Relaxed crystal structures

CuScTiO4 (C2/m), relaxed in r2SCAN+U:
{"group": "C2/m", "cell": {"a": 16.342, "b": 3.839, "c": 6.286, "beta": 100.83}, "sites": [["Ti", "4i", 0.3137, 0, 0.9044], ["Sc", "4i", 0.3167, 0, 0.4083], ["Cu", "4i", 0.4993, 0, 0.2249], ["O", "4i", 0.2807, 0.5, 0.8997], ["O", "4i", 0.2749, 0.5, 0.3761], ["O", "4i", 0.3885, 0, 0.715], ["O", "4i", 0.3873, 0, 0.1702]]}

CuScTi11O24 (P-1), relaxed in r2SCAN+U:
{"group": "P-1", "cell": {"a": 10.417, "b": 7.644, "c": 11.476, "alpha": 90.11, "beta": 111.49, "gamma": 89.92}, "sites": [["Cu", "2i", 0.1102, -0.0007, 0.9577], ["Sc", "2i", 0.1287, 0.2555, 0.7863], ["Ti", "2i", 0.1372, 0.7454, 0.7899], ["Ti", "2i", 0.1236, 0.2585, 0.1335], ["Ti", "2i", 0.1289, 0.7426, 0.137], ["Ti", "2i", 0.1249, 0.2504, 0.4576], ["Ti", "2i", 0.1286, 0.7497, 0.4627], ["Ti", "2i", 0.6221, -0.0011, 0.7874], ["Ti", "2i", 0.621, 0.5009, 0.7899], ["Ti", "2i", 0.6183, -0.0053, 0.1245], ["Ti", "2i", 0.6196, 0.5001, 0.123], ["Ti", "2i", 0.6263, -0.0003, 0.4597], ["Ti", "2i", 0.6251, 0.5001, 0.4597], ["O", "2i", 0.8271, -0.0008, 0.8499], ["O", "2i", 0.8318, 0.5008, 0.8569], ["O", "2i", 0.8217, 0.0053, 0.1912], ["O", "2i", 0.8204, 0.4917, 0.1933], ["O", "2i", 0.83, -0.0003, 0.5285], ["O", "2i", 0.8294, 0.5, 0.526], ["O", "2i", 0.4197, 0.0007, 0.7207], ["O", "2i", 0.4214, 0.5004, 0.722], ["O", "2i", 0.4162, 0.0028, 0.057], ["O", "2i", 0.4158, 0.4973, 0.0561], ["O", "2i", 0.4187, -0.0014, 0.3908], ["O", "2i", 0.4181, 0.5017, 0.3905], ["O", "2i", 0.3468, 0.251, 0.8629], ["O", "2i", 0.3416, 0.751, 0.8626], ["O", "2i", 0.33, 0.2514, 0.1962], ["O", "2i", 0.3324, 0.7488, 0.1937], ["O", "2i", 0.3301, 0.2501, 0.526], ["O", "2i", 0.3338, 0.7501, 0.53], ["O", "2i", 0.9089, 0.2539, 0.7173], ["O", "2i", 0.9245, 0.7464, 0.7232], ["O", "2i", 0.9134, 0.2544, 0.0567], ["O", "2i", 0.9233, 0.7481, 0.052], ["O", "2i", 0.9119, 0.2486, 0.3859], ["O", "2i", 0.9261, 0.7498, 0.4016]]}

CuScTi11O24 (P-1), relaxed in r2SCAN+U:
{"group": "P-1", "cell": {"a": 7.733, "b": 11.098, "c": 10.899, "alpha": 91.52, "beta": 101.12, "gamma": 67.98}, "sites": [["Cu", "2i", 0.9119, 0.1326, 0.9678], ["Sc", "2i", 0.089, 0.9738, 0.7867], ["Ti", "2i", 0.5835, 0.7245, 0.7917], ["Ti", "2i", 0.0799, 0.4783, 0.7923], ["Ti", "2i", 0.5717, 0.2334, 0.7851], ["Ti", "2i", 0.266, 0.0657, 0.1308], ["Ti", "2i", 0.7504, 0.814, 0.1299], ["Ti", "2i", 0.2486, 0.5651, 0.1248], ["Ti", "2i", 0.7445, 0.3232, 0.1316], ["Ti", "2i", 0.4173, 0.1459, 0.4598], ["Ti", "2i", 0.9169, 0.8958, 0.4594], ["Ti", "2i", 0.4151, 0.6445, 0.4608], ["Ti", "2i", 0.9198, 0.3952, 0.4613], ["O", "2i", 0.0063, 0.8309, 0.8605], ["O", "2i", 0.5173, 0.5829, 0.859], ["O", "2i", 0.0158, 0.3414, 0.8626], ["O", "2i", 0.509, 0.0921, 0.8576], ["O", "2i", 0.191, 0.9235, 0.1907], ["O", "2i", 0.6826, 0.673, 0.196], ["O", "2i", 0.1818, 0.4281, 0.1965], ["O", "2i", 0.6739, 0.1903, 0.1947], ["O", "2i", 0.3478, 0.0091, 0.5255], ["O", "2i", 0.8481, 0.7575, 0.5309], ["O", "2i", 0.349, 0.5087, 0.5285], ["O", "2i", 0.8482, 0.2602, 0.526], ["O", "2i", 0.1524, 0.1256, 0.7191], ["O", "2i", 0.6424, 0.8671, 0.7203], ["O", "2i", 0.1544, 0.6121, 0.7218], ["O", "2i", 0.6559, 0.3626, 0.7223], ["O", "2i", 0.3237, 0.2044, 0.0603], ["O", "2i", 0.8004, 0.9487, 0.053], ["O", "2i", 0.3269, 0.694, 0.0561], ["O", "2i", 0.8205, 0.4527, 0.0568], ["O", "2i", 0.4847, 0.2853, 0.3923], ["O", "2i", 0.9843, 0.0345, 0.3959], ["O", "2i", 0.4875, 0.7836, 0.3899], ["O", "2i", 0.987, 0.5341, 0.3903]]}

CuScTi11O24 (P21/m), relaxed in r2SCAN+U:
{"group": "P2_1/m", "cell": {"a": 20.857, "b": 3.814, "c": 11.47, "beta": 111.23}, "sites": [["Cu", "2e", 0.9537, 0.75, 0.9682], ["Sc", "2e", 0.9352, 0.25, 0.7769], ["Ti", "2e", 0.9252, 0.25, 0.1262], ["Ti", "2e", 0.9363, 0.25, 0.4551], ["Ti", "2e", 0.4389, 0.25, 0.7926], ["Ti", "2e", 0.439, 0.25, 0.1265], ["Ti", "2e", 0.4387, 0.25, 0.46], ["Ti", "2e", 0.1962, 0.75, 0.7975], ["Ti", "2e", 0.1953, 0.75, 0.1426], ["Ti", "2e", 0.1939, 0.75, 0.4708], ["Ti", "2e", 0.6828, 0.75, 0.788], ["Ti", "2e", 0.6826, 0.75, 0.1208], ["Ti", "2e", 0.6837, 0.75, 0.4546], ["O", "2e", 0.0538, 0.25, 0.8686], ["O", "2e", 0.0312, 0.25, 0.1883], ["O", "2e", 0.0394, 0.25, 0.5328], ["O", "2e", 0.8253, 0.25, 0.7095], ["O", "2e", 0.8264, 0.25, 0.0535], ["O", "2e", 0.8291, 0.25, 0.3812], ["O", "2e", 0.5408, 0.25, 0.86], ["O", "2e", 0.5407, 0.25, 0.1938], ["O", "2e", 0.5407, 0.25, 0.5268], ["O", "2e", 0.3376, 0.25, 0.7264], ["O", "2e", 0.3372, 0.25, 0.0591], ["O", "2e", 0.3369, 0.25, 0.3931], ["O", "2e", 0.2968, 0.75, 0.8652], ["O", "2e", 0.2973, 0.75, 0.2001], ["O", "2e", 0.2957, 0.75, 0.5342], ["O", "2e", 0.0899, 0.75, 0.7254], ["O", "2e", 0.0964, 0.75, 0.065], ["O", "2e", 0.0908, 0.75, 0.4071], ["O", "2e", 0.785, 0.75, 0.8531], ["O", "2e", 0.784, 0.75, 0.1899], ["O", "2e", 0.7854, 0.75, 0.5168], ["O", "2e", 0.5815, 0.75, 0.7202], ["O", "2e", 0.581, 0.75, 0.0534], ["O", "2e", 0.5816, 0.75, 0.3872]]}

Cu2Ti6O13 (C2/m), relaxed in r2SCAN+U:
{"group": "C2/m", "cell": {"a": 15.704, "b": 3.735, "c": 9.269, "beta": 99.06}, "sites": [["Cu", "4i", 0.9731, 0, 0.349], ["Ti", "4i", 0.1121, 0, 0.0872], ["Ti", "4i", 0.1715, 0, 0.4331], ["Ti", "4i", 0.2325, 0, 0.7804], ["O", "2a", 0, 0, 0], ["O", "4i", 0.2367, 0, 0.2448], ["O", "4i", 0.077, 0, 0.2912], ["O", "4i", 0.2949, 0, 0.5711], ["O", "4i", 0.1365, 0, 0.616], ["O", "4i", 0.3554, 0, 0.884], ["O", "4i", 0.169, 0, 0.9198]]}

CuScTi11O24 (P-1), relaxed in r2SCAN+U:
{"group": "P-1", "cell": {"a": 7.644, "b": 7.637, "c": 14.816, "alpha": 82.49, "beta": 82.41, "gamma": 90.09}, "sites": [["Cu", "2i", 0.0145, 0.89, 0.9335], ["Sc", "2i", 0.7615, 0.1533, 0.9138], ["Ti", "2i", 0.763, 0.6406, 0.9151], ["Ti", "2i", 0.2762, 0.1529, 0.9062], ["Ti", "2i", 0.2764, 0.6354, 0.9112], ["Ti", "2i", 0.9446, 0.8105, 0.2564], ["Ti", "2i", 0.4383, 0.8121, 0.2566], ["Ti", "2i", 0.9381, 0.3146, 0.2545], ["Ti", "2i", 0.4365, 0.3114, 0.2553], ["Ti", "2i", 0.104, 0.9789, 0.5819], ["Ti", "2i", 0.6046, 0.9798, 0.5811], ["Ti", "2i", 0.1048, 0.4793, 0.581], ["Ti", "2i", 0.604, 0.4792, 0.5817], ["O", "2i", 0.735, 0.1098, 0.0631], ["O", "2i", 0.7325, 0.6117, 0.0604], ["O", "2i", 0.2395, 0.1214, 0.0497], ["O", "2i", 0.2467, 0.6019, 0.0471], ["O", "2i", 0.8042, 0.1816, 0.7675], ["O", "2i", 0.8033, 0.68, 0.7783], ["O", "2i", 0.3049, 0.1822, 0.7704], ["O", "2i", 0.3056, 0.6782, 0.775], ["O", "2i", 0.901, 0.7773, 0.3927], ["O", "2i", 0.4052, 0.7773, 0.3923], ["O", "2i", 0.9045, 0.278, 0.3903], ["O", "2i", 0.4009, 0.2776, 0.3904], ["O", "2i", 0.9675, 0.8352, 0.1228], ["O", "2i", 0.973, 0.3569, 0.1169], ["O", "2i", 0.4805, 0.8435, 0.1217], ["O", "2i", 0.4721, 0.3471, 0.1162], ["O", "2i", 0.0686, 0.9431, 0.7181], ["O", "2i", 0.5685, 0.9436, 0.7172], ["O", "2i", 0.0675, 0.4461, 0.7168], ["O", "2i", 0.5699, 0.4463, 0.7172], ["O", "2i", 0.1389, 0.0129, 0.4458], ["O", "2i", 0.639, 0.016, 0.4457], ["O", "2i", 0.1391, 0.5146, 0.4456], ["O", "2i", 0.6388, 0.5117, 0.4456]]}

CuSc2Ti5O14 (P-1), relaxed in r2SCAN+U:
{"group": "P-1", "cell": {"a": 7.867, "b": 7.819, "c": 9.624, "alpha": 89.48, "beta": 107.25, "gamma": 67.4}, "sites": [["Cu", "2i", 0.789, 0.7686, 0.2], ["Sc", "2i", 0.9347, 0.8412, 0.9734], ["Sc", "2i", 0.636, 0.6949, 0.4189], ["Ti", "2i", 0.3571, 0.5621, 0.8363], ["Ti", "2i", 0.7769, 0.2756, 0.7018], ["Ti", "2i", 0.2044, 0.9789, 0.5437], ["Ti", "2i", 0.08, 0.3948, 0.2737], ["Ti", "2i", 0.49, 0.1413, 0.1273], ["O", "2i", 0.1155, 0.9144, 0.1402], ["O", "2i", 0.7398, 0.7481, 0.825], ["O", "2i", 0.5311, 0.644, 0.9869], ["O", "2i", 0.1768, 0.4579, 0.6929], ["O", "2i", 0.9798, 0.3638, 0.846], ["O", "2i", 0.6243, 0.185, 0.5483], ["O", "2i", 0.3866, 0.0681, 0.7088], ["O", "2i", 0.028, 0.8947, 0.4045], ["O", "2i", 0.8236, 0.7986, 0.565], ["O", "2i", 0.4592, 0.5981, 0.2577], ["O", "2i", 0.237, 0.5024, 0.4047], ["O", "2i", 0.8865, 0.3264, 0.1296], ["O", "2i", 0.6754, 0.2176, 0.2731], ["O", "2i", 0.3245, 0.0431, 0.9682]]}

CuScTi12O26 (C2/m), relaxed in r2SCAN+U:
{"group": "C2/m", "cell": {"a": 10.405, "b": 3.8, "c": 47.247, "beta": 99.29}, "sites": [["Cu", "4i", 0.1634, 0, 0.9933], ["Sc", "4i", 0.6698, 0, 0.9433], ["Ti", "4i", 0.5882, 0, 0.0379], ["Ti", "4i", 0.5282, 0, 0.1152], ["Ti", "4i", 0.4531, 0, 0.1906], ["Ti", "4i", 0.3739, 0, 0.2656], ["Ti", "4i", 0.2944, 0, 0.3407], ["Ti", "4i", 0.2149, 0, 0.4158], ["Ti", "4i", 0.1354, 0, 0.4909], ["Ti", "4i", 0.0559, 0, 0.566], ["Ti", "4i", 0.9764, 0, 0.6411], ["Ti", "4i", 0.8969, 0, 0.7162], ["Ti", "4i", 0.8174, 0, 0.7913], ["Ti", "4i", 0.7404, 0, 0.8666], ["O", "4i", 0.7826, 0, 0.047], ["O", "4i", 0.7186, 0, 0.1306], ["O", "4i", 0.6428, 0, 0.2055], ["O", "4i", 0.5635, 0, 0.2806], ["O", "4i", 0.484, 0, 0.3557], ["O", "4i", 0.4045, 0, 0.4308], ["O", "4i", 0.3249, 0, 0.5059], ["O", "4i", 0.2454, 0, 0.5809], ["O", "4i", 0.1659, 0, 0.656], ["O", "4i", 0.0864, 0, 0.7311], ["O", "4i", 0.007, 0, 0.8063], ["O", "4i", 0.9303, 0, 0.8826], ["O", "4i", 0.8757, 0, 0.9669], ["O", "4i", 0.4192, 0, 0.0189], ["O", "4i", 0.3408, 0, 0.1], ["O", "4i", 0.2634, 0, 0.1747], ["O", "4i", 0.1838, 0, 0.2497], ["O", "4i", 0.1042, 0, 0.3248], ["O", "4i", 0.0247, 0, 0.3999], ["O", "4i", 0.9452, 0, 0.475], ["O", "4i", 0.8656, 0, 0.5501], ["O", "4i", 0.7861, 0, 0.6252], ["O", "4i", 0.7066, 0, 0.7003], ["O", "4i", 0.6269, 0, 0.7754], ["O", "4i", 0.5473, 0, 0.8505], ["O", "4i", 0.4649, 0, 0.9272]]}

CuScTi4O10 (C2/m), relaxed in r2SCAN+U:
{"group": "C2/m", "cell": {"a": 10.558, "b": 3.781, "c": 20, "beta": 96.22}, "sites": [["Cu", "4i", 0.6485, 0, 0.989], ["Sc", "4i", 0.4428, 0, 0.8378], ["Ti", "4i", 0.822, 0, 0.1277], ["Ti", "4i", 0.732, 0, 0.3058], ["Ti", "4i", 0.6362, 0, 0.481], ["Ti", "4i", 0.538, 0, 0.6569], ["O", "4i", -0.0015, 0, 0.1568], ["O", "4i", 0.9204, 0, 0.3376], ["O", "4i", 0.8229, 0, 0.5123], ["O", "4i", 0.6586, 0, 0.0789], ["O", "4i", 0.5544, 0, 0.2671], ["O", "4i", 0.4541, 0, 0.4412], ["O", "4i", 0.6414, 0, 0.8964], ["O", "4i", 0.2483, 0, 0.7956], ["O", "4i", 0.7242, 0, 0.6909], ["O", "4i", 0.3517, 0, 0.6162]]}

CuScTi9O20 (C2/m), relaxed in r2SCAN:
{"group": "C2/m", "cell": {"a": 10.434, "b": 3.775, "c": 37.438, "beta": 91.99}, "sites": [["Cu", "4i", 0.3506, 0, 0.9942], ["Sc", "4i", 0.5139, 0, 0.9132], ["Ti", "4i", 0.2114, 0, 0.0677], ["Ti", "4i", 0.3493, 0, 0.1628], ["Ti", "4i", 0.4917, 0, 0.2559], ["Ti", "4i", 0.6379, 0, 0.349], ["Ti", "4i", 0.7841, 0, 0.4422], ["Ti", "4i", 0.9304, 0, 0.5355], ["Ti", "4i", 0.077, 0, 0.629], ["Ti", "4i", 0.2241, 0, 0.7226], ["Ti", "4i", 0.3699, 0, 0.8166], ["O", "4i", 0.042, 0, 0.0838], ["O", "4i", 0.1689, 0, 0.1806], ["O", "4i", 0.3133, 0, 0.2737], ["O", "4i", 0.4603, 0, 0.367], ["O", "4i", 0.6069, 0, 0.4604], ["O", "4i", 0.7533, 0, 0.5538], ["O", "4i", 0.8998, 0, 0.6471], ["O", "4i", 0.0468, 0, 0.7405], ["O", "4i", 0.1935, 0, 0.8358], ["O", "4i", 0.332, 0, 0.945], ["O", "4i", 0.3628, 0, 0.042], ["O", "4i", 0.5176, 0, 0.1426], ["O", "4i", 0.6644, 0, 0.2354], ["O", "4i", 0.8121, 0, 0.3288], ["O", "4i", 0.959, 0, 0.4222], ["O", "4i", 0.1055, 0, 0.5155], ["O", "4i", 0.252, 0, 0.6089], ["O", "4i", 0.3991, 0, 0.7022], ["O", "4i", 0.5478, 0, 0.7954], ["O", "4i", 0.6987, 0, 0.8912]]}

CuScTi10O22 (C2/m), relaxed in r2SCAN+U:
{"group": "C2/m", "cell": {"a": 10.419, "b": 3.804, "c": 39.872, "beta": 96.98}, "sites": [["Cu", "4i", 0.1647, 0, 0.9922], ["Sc", "4i", 0.6806, 0, 0.9334], ["Ti", "4i", 0.5809, 0, 0.0446], ["Ti", "4i", 0.5065, 0, 0.1355], ["Ti", "4i", 0.4175, 0, 0.2242], ["Ti", "4i", 0.3242, 0, 0.3126], ["Ti", "4i", 0.2307, 0, 0.401], ["Ti", "4i", 0.1372, 0, 0.4893], ["Ti", "4i", 0.0437, 0, 0.5777], ["Ti", "4i", 0.9501, 0, 0.6661], ["Ti", "4i", 0.8567, 0, 0.7545], ["Ti", "4i", 0.7657, 0, 0.8431], ["O", "4i", 0.7735, 0, 0.0552], ["O", "4i", 0.6939, 0, 0.1536], ["O", "4i", 0.6041, 0, 0.2417], ["O", "4i", 0.5109, 0, 0.3301], ["O", "4i", 0.4173, 0, 0.4184], ["O", "4i", 0.3238, 0, 0.5068], ["O", "4i", 0.2303, 0, 0.5952], ["O", "4i", 0.1367, 0, 0.6836], ["O", "4i", 0.0433, 0, 0.7721], ["O", "4i", 0.9524, 0, 0.8618], ["O", "4i", 0.8821, 0, 0.961], ["O", "4i", 0.4156, 0, 0.0222], ["O", "4i", 0.3219, 0, 0.1176], ["O", "4i", 0.2306, 0, 0.2055], ["O", "4i", 0.1371, 0, 0.2938], ["O", "4i", 0.0435, 0, 0.3822], ["O", "4i", 0.9499, 0, 0.4706], ["O", "4i", 0.8564, 0, 0.5589], ["O", "4i", 0.7628, 0, 0.6473], ["O", "4i", 0.6692, 0, 0.7357], ["O", "4i", 0.5755, 0, 0.8242], ["O", "4i", 0.4789, 0, 0.9144]]}

CuScTi10O22 (C2/m), relaxed in r2SCAN+U:
{"group": "C2/m", "cell": {"a": 10.444, "b": 3.782, "c": 40.985, "beta": 89.89}, "sites": [["Cu", "4i", 0.3514, 0, 0.9948], ["Sc", "4i", 0.5256, 0, 0.9206], ["Ti", "4i", 0.2019, 0, 0.0618], ["Ti", "4i", 0.327, 0, 0.1485], ["Ti", "4i", 0.4572, 0, 0.2338], ["Ti", "4i", 0.5911, 0, 0.3189], ["Ti", "4i", 0.7249, 0, 0.4043], ["Ti", "4i", 0.8587, 0, 0.4897], ["Ti", "4i", 0.9925, 0, 0.5752], ["Ti", "4i", 0.1266, 0, 0.6607], ["Ti", "4i", 0.2612, 0, 0.7464], ["Ti", "4i", 0.3947, 0, 0.8324], ["O", "4i", 0.0305, 0, 0.0765], ["O", "4i", 0.145, 0, 0.1649], ["O", "4i", 0.277, 0, 0.2502], ["O", "4i", 0.4115, 0, 0.3356], ["O", "4i", 0.5456, 0, 0.4211], ["O", "4i", 0.6794, 0, 0.5065], ["O", "4i", 0.8133, 0, 0.592], ["O", "4i", 0.9473, 0, 0.6774], ["O", "4i", 0.0818, 0, 0.7629], ["O", "4i", 0.2157, 0, 0.85], ["O", "4i", 0.3398, 0, 0.9498], ["O", "4i", 0.3572, 0, 0.0384], ["O", "4i", 0.4983, 0, 0.1302], ["O", "4i", 0.6329, 0, 0.2151], ["O", "4i", 0.768, 0, 0.3006], ["O", "4i", 0.9023, 0, 0.3861], ["O", "4i", 0.0363, 0, 0.4715], ["O", "4i", 0.1701, 0, 0.557], ["O", "4i", 0.3042, 0, 0.6424], ["O", "4i", 0.4387, 0, 0.7278], ["O", "4i", 0.5748, 0, 0.8132], ["O", "4i", 0.7132, 0, 0.9007]]}
